Relaxed structures: Fm-3m Be2C(111) on F-43m SiC(111)B

4 cells of Be2C(111) on 4 of SiC(111)B, with [01-1] along [10-1]; the film is strained by +0.6% and +0.6% in the plane and +0.0% along its normal. The learned potential PET-MAD placed the film on the substrate, for up to three pairs of terminations. DFT then relaxed up to 6 Å on each side of the interface, with the rest of the substrate held and the rest of the film rigid, and the same atoms of each slab alone.

The interface (64 Be, 68 C and 36 Si atoms), relaxed in r2SCAN+rVV10:
168
Lattice="6.1523 0 0 -3.0762 5.3281 0 0 0 56" pbc="T T F"
Si 0.001 0.042 7.513
Si -1.5 2.639 7.512
Si 1.499 2.637 7.511
C 1.515 0.898 7.795
C 4.641 0.9 7.798
C 0.001 3.517 7.797
C 3.075 3.548 7.753
Si 1.546 0.883 9.677
Si 4.609 0.883 9.678
Si 0 3.559 9.677
Si 3.076 3.551 9.763
C 0.001 1.776 10.332
C 3.077 1.772 10.313
C -1.536 4.441 10.313
C 1.535 4.441 10.313
Si 0 1.776 12.211
Si 3.076 1.776 12.211
Si -1.538 4.44 12.211
Si 1.538 4.44 12.211
C 0 0 12.839
C 3.076 0 12.839
C -1.538 2.664 12.839
C 1.538 2.664 12.839
Si 0 0 14.723
Si 3.076 0 14.723
Si -1.538 2.664 14.723
Si 1.538 2.664 14.723
C 1.538 0.888 15.351
C 4.614 0.888 15.351
C 0 3.552 15.351
C 3.076 3.552 15.351
Si 1.538 0.888 17.235
Si 4.614 0.888 17.235
Si 0 3.552 17.235
Si 3.076 3.552 17.235
C 0 1.776 17.862
C 3.076 1.776 17.862
C -1.538 4.44 17.862
C 1.538 4.44 17.862
Si 0 1.776 19.746
Si 3.076 1.776 19.746
Si -1.538 4.44 19.746
Si 1.538 4.44 19.746
C 0 0 20.374
C 3.076 0 20.374
C -1.538 2.664 20.374
C 1.538 2.664 20.374
Si 0 0 22.258
Si 3.076 0 22.258
Si -1.538 2.664 22.258
Si 1.538 2.664 22.258
C 1.538 0.888 22.886
C 4.614 0.888 22.886
C 0 3.552 22.886
C 3.076 3.552 22.886
Si 1.537 0.889 24.754
Si 4.612 0.878 24.767
Si 0.007 3.558 24.767
Si 3.066 3.558 24.768
C -0.003 1.777 25.364
C 3.075 1.778 25.364
C -1.54 4.44 25.364
C 1.536 4.441 25.493
Si -0.077 1.82 27.217
Si 3.149 1.821 27.216
Si -1.541 4.354 27.216
Si 1.536 4.441 27.447
C 0.078 0.048 27.949
C 2.993 0.048 27.949
C 1.536 2.572 27.949
C 4.612 2.665 27.902
Si 1.535 0.889 28.864
Be 4.611 2.666 29.792
Be 1.535 2.897 29.993
Be 0.197 5.214 29.993
Be 2.873 5.213 29.993
C 1.536 0.889 30.609
C 4.612 0.874 30.661
C 0.011 3.561 30.661
C 3.06 3.56 30.661
Be -0.064 1.812 31.196
Be 3.136 1.812 31.196
Be -1.54 4.369 31.196
Be 1.536 4.441 31.358
Be 1.535 0.889 32.494
Be 4.611 0.896 32.505
Be -0.009 3.55 32.505
Be 3.078 3.55 32.505
C 0.003 1.774 33.123
C 3.069 1.774 33.123
C -1.54 4.446 33.123
C 1.536 4.441 33.161
Be 0 0.001 33.748
Be 3.073 0.001 33.748
Be 1.537 2.662 33.748
Be 4.613 2.664 33.742
Be -0.002 1.777 34.993
Be 3.074 1.777 34.993
Be -1.54 4.441 34.993
Be 1.536 4.441 34.993
C 3.074 0.001 35.618
C 6.15 0.001 35.618
C 1.536 2.665 35.618
C 4.612 2.665 35.618
Be 1.536 0.889 36.242
Be 4.612 0.889 36.242
Be -0.002 3.553 36.242
Be 3.074 3.553 36.242
Be 3.074 0.001 37.491
Be 6.15 0.001 37.491
Be 1.536 2.665 37.491
Be 4.612 2.665 37.491
C 1.536 0.889 38.115
C 4.612 0.889 38.115
C -0.002 3.553 38.115
C 3.074 3.553 38.115
Be -0.002 1.777 38.739
Be 3.074 1.777 38.739
Be -1.54 4.441 38.739
Be 1.536 4.441 38.739
Be 1.536 0.889 39.988
Be 4.612 0.889 39.988
Be -0.002 3.553 39.988
Be 3.074 3.553 39.988
C -0.002 1.777 40.613
C 3.074 1.777 40.613
C -1.54 4.441 40.613
C 1.536 4.441 40.613
Be 3.074 0.001 41.237
Be 6.15 0.001 41.237
Be 1.536 2.665 41.237
Be 4.612 2.665 41.237
Be -0.002 1.777 42.486
Be 3.074 1.777 42.486
Be -1.54 4.441 42.486
Be 1.536 4.441 42.486
C 3.074 0.001 43.11
C 6.15 0.001 43.11
C 1.536 2.665 43.11
C 4.612 2.665 43.11
Be 1.536 0.889 43.734
Be 4.612 0.889 43.734
Be -0.002 3.553 43.734
Be 3.074 3.553 43.734
Be 3.073 0.001 44.973
Be 6.15 0.001 44.973
Be 1.535 2.665 44.973
Be 4.611 2.665 44.973
C 1.535 0.889 45.583
C 4.611 0.889 45.583
C -0.003 3.553 45.583
C 3.073 3.553 45.583
Be -0.003 1.778 46.219
Be 3.074 1.778 46.219
Be -1.541 4.442 46.219
Be 1.535 4.442 46.219
Be 1.535 0.89 47.471
Be 4.611 0.89 47.471
Be -0.003 3.554 47.471
Be 3.073 3.554 47.471
C -0.002 1.778 48.093
C 3.074 1.778 48.093
C -1.541 4.442 48.093
C 1.536 4.442 48.093
Be 3.072 0.002 48.561
Be 6.148 0.002 48.561
Be 1.534 2.666 48.561
Be 4.61 2.666 48.561

The strained slab of Fm-3m Be2C(111) alone (64 Be and 32 C atoms), relaxed in r2SCAN+rVV10:
96
Lattice="6.1523 0 0 -3.0762 5.3281 0 0 0 32" pbc="T T F"
Be 1.535 2.663 6.771
Be 4.611 2.663 6.771
Be -0.003 5.327 6.771
Be 3.073 5.327 6.771
C 1.535 0.887 7.24
C 4.611 0.887 7.24
C -0.003 3.551 7.24
C 3.073 3.551 7.24
Be -0.003 1.775 7.87
Be 3.073 1.775 7.87
Be -1.541 4.439 7.87
Be 1.535 4.439 7.87
Be 1.535 0.887 9.149
Be 4.611 0.887 9.149
Be -0.003 3.551 9.149
Be 3.073 3.551 9.149
C -0.003 1.775 9.762
C 3.073 1.775 9.762
C -1.541 4.439 9.762
C 1.535 4.439 9.762
Be 1.535 2.663 10.387
Be 4.611 2.663 10.387
Be -0.003 5.327 10.387
Be 3.073 5.327 10.387
Be -0.003 1.775 11.629
Be 3.073 1.775 11.629
Be -1.541 4.439 11.629
Be 1.535 4.439 11.629
C 1.535 2.663 12.254
C 4.611 2.663 12.254
C -0.003 5.327 12.254
C 3.073 5.327 12.254
Be 1.535 0.887 12.878
Be 4.611 0.887 12.878
Be -0.003 3.551 12.878
Be 3.073 3.551 12.878
Be 1.535 2.663 14.127
Be 4.611 2.663 14.127
Be -0.003 5.327 14.127
Be 3.073 5.327 14.127
C 1.535 0.887 14.751
C 4.611 0.887 14.751
C -0.003 3.551 14.751
C 3.073 3.551 14.751
Be -0.003 1.775 15.375
Be 3.073 1.775 15.375
Be -1.541 4.439 15.375
Be 1.535 4.439 15.375
Be 1.535 0.887 16.624
Be 4.611 0.887 16.624
Be -0.003 3.551 16.624
Be 3.073 3.551 16.624
C -0.003 1.775 17.248
C 3.073 1.775 17.248
C -1.541 4.439 17.248
C 1.535 4.439 17.248
Be 1.535 2.663 17.873
Be 4.611 2.663 17.873
Be -0.003 5.327 17.873
Be 3.073 5.327 17.873
Be -0.003 1.775 19.122
Be 3.073 1.775 19.122
Be -1.541 4.439 19.122
Be 1.535 4.439 19.122
C 1.535 2.663 19.746
C 4.611 2.663 19.746
C -0.003 5.327 19.746
C 3.073 5.327 19.746
Be 1.535 0.887 20.37
Be 4.611 0.887 20.37
Be -0.003 3.551 20.37
Be 3.073 3.551 20.37
Be 3.073 0 21.609
Be 6.149 0 21.609
Be 1.534 2.664 21.609
Be 4.611 2.664 21.609
C 1.534 0.887 22.219
C 4.611 0.887 22.219
C -0.004 3.551 22.219
C 3.072 3.551 22.219
Be -0.004 1.776 22.855
Be 3.073 1.776 22.855
Be -1.542 4.441 22.855
Be 1.534 4.441 22.855
Be 1.534 0.889 24.107
Be 4.61 0.889 24.107
Be -0.004 3.553 24.107
Be 3.072 3.553 24.107
C -0.003 1.777 24.729
C 3.073 1.777 24.729
C -1.541 4.441 24.729
C 1.535 4.441 24.729
Be 3.071 0 25.196
Be 6.147 0 25.196
Be 1.533 2.664 25.196
Be 4.609 2.664 25.196

The interface (64 Be, 68 C and 36 Si atoms), relaxed in r2SCAN+rVV10:
168
Lattice="6.1523 0 0 -3.0762 5.3281 0 0 0 56" pbc="T T F"
C 3.077 1.777 7
Si 0.002 3.551 7.643
Si 1.597 0.923 7.891
Si 4.556 0.923 7.892
Si 3.076 3.485 7.89
C 0 1.791 8.35
C -1.524 4.432 8.344
C 1.525 4.432 8.348
C 3.077 1.776 8.704
Si 0 1.783 10.323
Si -1.533 4.436 10.321
Si 1.532 4.436 10.322
Si 3.076 1.774 10.481
C 6.152 0 10.928
C -1.523 2.673 10.975
C 1.521 2.672 10.974
C -0.001 5.307 10.975
Si 0 0 12.862
Si 3.076 0 12.862
Si -1.538 2.664 12.862
Si 1.538 2.664 12.862
C 1.538 0.888 13.49
C 4.614 0.888 13.49
C 0 3.552 13.49
C 3.076 3.552 13.49
Si 1.538 0.888 15.374
Si 4.614 0.888 15.374
Si 0 3.552 15.374
Si 3.076 3.552 15.374
C 0 1.776 16.002
C 3.076 1.776 16.002
C -1.538 4.44 16.002
C 1.538 4.44 16.002
Si 0 1.776 17.886
Si 3.076 1.776 17.886
Si -1.538 4.44 17.886
Si 1.538 4.44 17.886
C 0 0 18.514
C 3.076 0 18.514
C -1.538 2.664 18.514
C 1.538 2.664 18.514
Si 0 0 20.397
Si 3.076 0 20.397
Si -1.538 2.664 20.397
Si 1.538 2.664 20.397
C 1.538 0.888 21.025
C 4.614 0.888 21.025
C 0 3.552 21.025
C 3.076 3.552 21.025
Si 1.538 0.888 22.909
Si 4.614 0.888 22.909
Si 0 3.552 22.909
Si 3.076 3.552 22.909
C 0 1.778 23.524
C 3.076 1.776 23.534
C -1.537 4.439 23.525
C 1.537 4.439 23.524
Si 0 1.767 25.417
Si 3.076 1.776 25.43
Si -1.546 4.445 25.418
Si 1.546 4.445 25.417
C 0 0 26.027
C -1.526 2.671 26.04
C 1.527 2.671 26.04
C 0 5.315 26.04
Si 0 0.001 27.945
Si 3.076 0.094 27.928
Si 1.619 2.618 27.928
Si 4.533 2.618 27.928
C 1.518 0.877 28.533
C 4.633 0.877 28.532
C 3.076 3.575 28.533
Be 1.525 0.881 30.33
Be 4.629 0.88 30.33
Be 3.076 3.569 30.33
Be -0.002 3.555 30.558
C 6.148 0.004 31.173
C -1.528 2.676 31.151
C 1.519 2.676 31.15
C -0.005 5.315 31.151
Be 3.078 1.776 31.625
Be 0.002 1.749 31.668
Be -1.563 4.456 31.67
Be 1.564 4.454 31.668
Be 0 0.001 32.983
Be 3.076 0 32.964
Be -1.537 2.666 32.964
Be 1.537 2.666 32.964
C 0 1.777 33.646
C 3.076 1.778 33.634
C -1.539 4.442 33.647
C 1.539 4.442 33.646
Be 1.543 0.89 34.224
Be 4.614 0.889 34.223
Be 3.078 3.55 34.223
Be 0.002 3.552 34.226
Be 0.003 1.776 35.493
Be 3.079 1.776 35.493
Be -1.535 4.44 35.493
Be 1.541 4.44 35.493
C 1.541 0.888 36.117
C 4.617 0.888 36.117
C 0.003 3.552 36.117
C 3.079 3.552 36.117
Be 0.003 0 36.742
Be 3.079 0 36.742
Be -1.535 2.664 36.742
Be 1.541 2.664 36.742
Be 1.541 0.888 37.99
Be 4.617 0.888 37.99
Be 0.003 3.552 37.99
Be 3.079 3.552 37.99
C 0.003 0 38.615
C 3.079 0 38.615
C -1.535 2.664 38.615
C 1.541 2.664 38.615
Be 0.003 1.776 39.239
Be 3.079 1.776 39.239
Be -1.535 4.44 39.239
Be 1.541 4.44 39.239
Be 0.003 0 40.488
Be 3.079 0 40.488
Be -1.535 2.664 40.488
Be 1.541 2.664 40.488
C 0.003 1.776 41.112
C 3.079 1.776 41.112
C -1.535 4.44 41.112
C 1.541 4.44 41.112
Be 1.541 0.888 41.736
Be 4.617 0.888 41.736
Be 0.003 3.552 41.736
Be 3.079 3.552 41.736
Be 0.003 1.776 42.985
Be 3.079 1.776 42.985
Be -1.535 4.44 42.985
Be 1.541 4.44 42.985
C 1.541 0.888 43.609
C 4.617 0.888 43.609
C 0.003 3.552 43.609
C 3.079 3.552 43.609
Be 0.003 0 44.234
Be 3.079 0 44.234
Be -1.535 2.664 44.234
Be 1.541 2.664 44.234
Be 1.541 0.888 45.472
Be 4.618 0.888 45.472
Be 0.003 3.552 45.472
Be 3.08 3.552 45.472
C 0.003 0 46.082
C 3.079 0 46.082
C -1.535 2.664 46.082
C 1.541 2.664 46.082
Be 0.004 1.777 46.718
Be 3.08 1.777 46.718
Be -1.534 4.441 46.718
Be 1.542 4.441 46.718
Be 0.004 0.001 47.97
Be 3.08 0.001 47.97
Be -1.534 2.665 47.97
Be 1.542 2.665 47.97
C 0.004 1.777 48.592
C 3.081 1.777 48.592
C -1.534 4.441 48.592
C 1.543 4.441 48.592
Be 1.542 0.89 49.06
Be 4.618 0.89 49.06
Be 0.003 3.554 49.06
Be 3.08 3.554 49.06
